Relaxed point defects in SnTaS2 (P63/mmc)

Each is one defect in a periodic cell, named by the atoms that it adds and removes. Nearby atoms may have rearranged, and its site needn't be the most stable one. Unless it was free, the lattice is the bulk crystal's, which may come from another functional.

One S vacancy (S35Sn18Ta18), relaxed in r2SCAN+rVV10:
71
Lattice="-9.9367 0 0 4.9684 -8.6055 0 0 0 17.4692" pbc="T T T"
Sn -9.935 0 1.789
S -6.609 -5.757 2.778
S -3.325 -5.757 2.778
S 0.001 -5.737 2.79
S -4.967 -2.868 2.77
S -8.29 -2.846 2.778
S -1.644 -2.846 2.778
S -6.647 -0.001 2.778
S -3.287 -0.001 2.778
Ta -1.685 -6.71 4.33
Ta 1.688 -6.71 4.33
Ta -6.633 -3.83 4.317
Ta -3.301 -3.83 4.317
Ta 0.001 -3.789 4.33
Ta -4.967 -0.944 4.317
Ta -4.967 -6.753 4.353
Ta -8.332 -0.926 4.353
Ta -1.602 -0.926 4.353
S -6.6 -5.735 5.888
S -3.334 -5.735 5.888
S 0.001 -5.737 5.864
S -4.967 -2.868 5.859
S -8.266 -2.849 5.888
S -1.668 -2.849 5.888
S -9.935 0 5.926
S -6.633 -0.02 5.888
S -3.301 -0.02 5.888
Sn -1.659 -8.604 8.729
Sn 1.662 -8.604 8.729
Sn -3.312 -5.741 8.729
Sn 0.001 -5.737 8.693
Sn 3.315 -5.741 8.729
Sn -4.967 -2.868 8.68
Sn -1.651 -2.865 8.729
Sn 1.654 -2.865 8.729
Sn -9.935 0 8.711
S -6.621 -5.741 11.52
S -3.313 -5.741 11.52
S 0.001 -5.737 11.511
S -8.282 -2.864 11.52
S -4.967 -2.868 11.512
S -1.652 -2.864 11.52
S -9.935 0 11.515
S -6.629 0.001 11.52
S -3.306 0.001 11.52
Ta -3.328 -7.659 13.083
Ta 0.001 -7.65 13.071
Ta 3.331 -7.659 13.083
Ta -4.967 -4.779 13.074
Ta -1.656 -4.78 13.071
Ta 1.659 -4.78 13.071
Ta -6.622 -1.913 13.074
Ta -3.312 -1.913 13.074
Ta 0.001 -1.892 13.083
S -1.655 -8.603 14.626
S 1.658 -8.603 14.626
S -3.309 -5.738 14.626
S 0.001 -5.737 14.621
S 3.312 -5.738 14.626
S -4.967 -2.868 14.631
S -1.653 -2.869 14.626
S 1.655 -2.869 14.626
S -9.935 0 14.67
Sn -1.712 -8.599 17.413
Sn 1.715 -8.599 17.413
Sn -3.335 -5.789 17.413
Sn 3.337 -5.789 17.413
Sn 0.001 -5.737 17.425
Sn -4.967 -2.868 17.437
Sn -1.621 -2.821 17.413
Sn 1.624 -2.821 17.413
